Relaxed point defects in NiGe64 (R-3m)

Each is one defect in a periodic cell, named by the atoms that it adds and removes. Nearby atoms may have rearranged, and its site needn't be the most stable one. Unless it was free, the lattice is the bulk crystal's, which may come from another functional.

One interstitial Li atom (Ge64LiNi), relaxed in r2SCAN with the lattice free:
66
Lattice="-8.0613 4.6502 6.5976 -8.0613 -4.6502 -6.5976 0 -9.3082 6.603" pbc="T T T"
Ge -8.055 -7.019 -3.708
Ge -10.154 -3.545 -3.665
Ge -5.956 -3.545 -3.665
Ge -8.055 -4.692 -2.891
Ge -8.055 -11.595 -0.55
Ge -10.078 -8.168 -0.41
Ge -6.031 -8.168 -0.41
Ge -12.089 -4.676 -0.391
Ge -8.055 -4.673 -0.418
Ge -4.021 -4.676 -0.391
Ge -14.073 -1.217 -0.442
Ge -10.072 -1.188 -0.396
Ge -6.038 -1.188 -0.396
Ge -2.036 -1.217 -0.442
Ni -8.055 -13.88 0.02
Ge -8.055 -9.305 0.431
Ge -10.066 -5.84 0.404
Ge -6.044 -5.84 0.404
Ge -12.08 -2.354 0.443
Ge -8.055 -2.354 0.411
Ge -4.03 -2.354 0.443
Li -8.055 -11.715 1.995
Ge -12.09 -9.335 2.864
Ge -8.055 -9.282 2.937
Ge -4.02 -9.335 2.864
Ge -14.089 -5.825 2.852
Ge -10.076 -5.837 2.872
Ge -6.033 -5.837 2.872
Ge -2.02 -5.825 2.852
Ge -12.085 -2.365 2.907
Ge -8.055 -2.357 2.879
Ge -4.024 -2.365 2.907
Ge -10.063 1.143 2.861
Ge -6.047 1.143 2.861
Ge -10.094 -10.49 3.742
Ge -6.015 -10.49 3.742
Ge -12.091 -7.009 3.678
Ge -8.055 -6.958 3.731
Ge -4.019 -7.009 3.678
Ge -14.104 -3.519 3.723
Ge -10.064 -3.52 3.715
Ge -6.046 -3.52 3.715
Ge -2.005 -3.519 3.723
Ge -12.025 -0.052 3.749
Ge -4.084 -0.052 3.749
Ge -8.055 -0.024 3.679
Ge -12.066 -6.991 6.142
Ge -4.044 -6.991 6.142
Ge -8.055 -0.032 6.143
Ge -8.055 -7.004 6.197
Ge -10.064 -3.518 6.184
Ge -6.045 -3.518 6.184
Ge -14.029 -8.161 7.034
Ge -10.074 -8.169 6.999
Ge -6.035 -8.169 6.999
Ge -2.081 -8.161 7.034
Ge -12.082 -4.679 6.998
Ge -8.055 -4.68 7.015
Ge -4.028 -4.679 6.998
Ge -10.066 -1.187 6.99
Ge -6.044 -1.187 6.99
Ge -8.055 2.267 7.025
Ge -8.055 -4.691 9.486
Ge -8.055 -2.335 10.206
Ge -10.078 -5.849 10.296
Ge -6.032 -5.849 10.296
